Relaxed structures: P6/mmm SrPd5(10-10) on P-4m2 Si3Ge(210) [diamond structure (310)]

2 cells of SrPd5(10-10) on 1 of Si3Ge(210), with [1-210] along [001]; the film is strained by +2.0% and −1.5% in the plane and +0.1% along its normal. The learned potential PET-MAD placed the film on the substrate, for up to three pairs of terminations. DFT then relaxed up to 6 Å on each side of the interface, with the rest of the substrate held and the rest of the film rigid, and the same atoms of each slab alone.

The interface (13 Ge, 6 H, 30 Pd, 39 Si and 6 Sr atoms), relaxed in r2SCAN+rVV10:
94
Lattice="5.496 0 0 0 8.6493 0 0 0 50.4" pbc="T T F"
H 2.479 3.709 7.097
H 4.026 5.462 7.529
H 0.542 6.645 7.983
H 1.049 2.549 8.067
H 4.925 0.759 8.178
Si 2.993 4.6 8.166
H 3.539 8.232 8.868
Ge 0.106 1.829 9.021
Si 1.391 6.06 9.062
Si 4.093 3.449 9.895
Si 2.689 7.753 9.99
Si 1.395 0.883 10.782
Ge 0 5.164 10.775
Si 2.749 2.6 11.635
Si 4.098 6.901 11.657
Ge 5.485 0.002 12.503
Si 1.411 4.33 12.508
Si 4.085 1.734 13.37
Si 2.752 6.053 13.383
Ge 0 3.46 14.237
Si 1.401 7.784 14.237
Si 2.748 0.865 15.102
Si 4.095 5.19 15.102
Si 1.401 2.595 15.967
Ge 0 6.919 15.967
Si 4.095 0 16.832
Si 2.748 4.325 16.832
Ge 0 1.73 17.697
Si 1.401 6.054 17.697
Si 4.095 3.46 18.562
Si 2.748 7.784 18.562
Si 1.401 0.865 19.427
Ge 0 5.19 19.427
Si 2.748 2.595 20.291
Si 4.095 6.919 20.291
Ge 0 0 21.156
Si 1.401 4.325 21.156
Si 4.095 1.73 22.021
Si 2.748 6.054 22.021
Ge 0 3.46 22.886
Si 1.401 7.784 22.886
Si 2.748 0.865 23.751
Si 4.095 5.19 23.751
Si 1.401 2.595 24.616
Ge 0 6.919 24.616
Si 2.696 4.363 25.462
Si 4.093 8.636 25.498
Ge 0.023 1.704 26.35
Si 1.37 6.1 26.398
Si 4.154 3.506 27.07
Si 2.796 7.77 27.278
Si 1.45 0.872 28.083
Ge 5.389 5.243 28.115
Si 2.904 2.673 28.823
Si 3.839 6.834 29.22
Si 1.442 4.314 29.689
Ge 0.407 8.007 29.814
Pd 1.302 1.72 30.392
Si 4.436 2.092 30.549
Pd 2.036 6.332 30.702
Pd 3.51 8.594 31.124
Pd 3.063 3.849 31.474
Pd 0.27 3.954 31.642
Pd 4.453 6.199 32.085
Pd 0.715 8.332 32.162
Pd 4.486 1.822 32.816
Sr 1.72 1.988 34.019
Pd 4.341 4.207 33.966
Sr 1.683 6.08 34.003
Pd 4.245 8.16 33.974
Pd 4.404 1.861 35.522
Pd 4.402 6.183 35.709
Pd 0.26 4.021 36.327
Pd 3.009 4.019 36.33
Pd 0.26 8.345 36.327
Pd 3.009 8.344 36.33
Pd 1.632 1.858 37.106
Pd 1.632 6.183 37.106
Sr 4.38 1.867 38.64
Pd 1.635 4.021 38.645
Sr 4.38 6.192 38.64
Pd 1.635 8.345 38.645
Pd 1.632 1.859 40.156
Pd 1.632 6.183 40.156
Pd 0.262 4.021 40.978
Pd 3.006 4.021 40.98
Pd 0.262 8.345 40.978
Pd 3.006 8.346 40.98
Pd 4.381 1.859 41.757
Pd 4.381 6.184 41.757
Sr 1.636 1.862 43.133
Sr 1.636 6.187 43.133
Pd 4.381 4.022 43.309
Pd 4.381 8.347 43.309

The strained slab of P6/mmm SrPd5(10-10) alone (30 Pd and 6 Sr atoms), relaxed in r2SCAN+rVV10:
36
Lattice="5.496 0 0 0 8.6493 0 0 0 25.6" pbc="T T F"
Pd 1.63 1.848 6.711
Pd 1.63 6.173 6.711
Pd 0.282 4.011 7.329
Pd 2.977 4.011 7.33
Pd 0.282 8.335 7.329
Pd 2.977 8.335 7.33
Pd 4.378 1.848 7.945
Pd 4.378 6.173 7.945
Sr 1.63 1.853 9.632
Pd 4.379 4.011 9.611
Sr 1.63 6.177 9.632
Pd 4.379 8.336 9.611
Pd 4.378 1.849 11.171
Pd 4.378 6.173 11.171
Pd 0.257 4.012 11.931
Pd 3.006 4.011 11.933
Pd 0.257 8.337 11.931
Pd 3.006 8.335 11.933
Pd 1.629 1.85 12.709
Pd 1.629 6.174 12.709
Sr 4.378 1.859 14.244
Pd 1.632 4.012 14.248
Sr 4.378 6.183 14.244
Pd 1.632 8.337 14.248
Pd 1.629 1.85 15.76
Pd 1.629 6.174 15.76
Pd 0.259 4.012 16.581
Pd 3.003 4.013 16.583
Pd 0.259 8.337 16.581
Pd 3.003 8.337 16.583
Pd 4.379 1.85 17.36
Pd 4.379 6.175 17.36
Sr 1.633 1.853 18.737
Sr 1.633 6.178 18.737
Pd 4.378 4.014 18.912
Pd 4.378 8.338 18.912
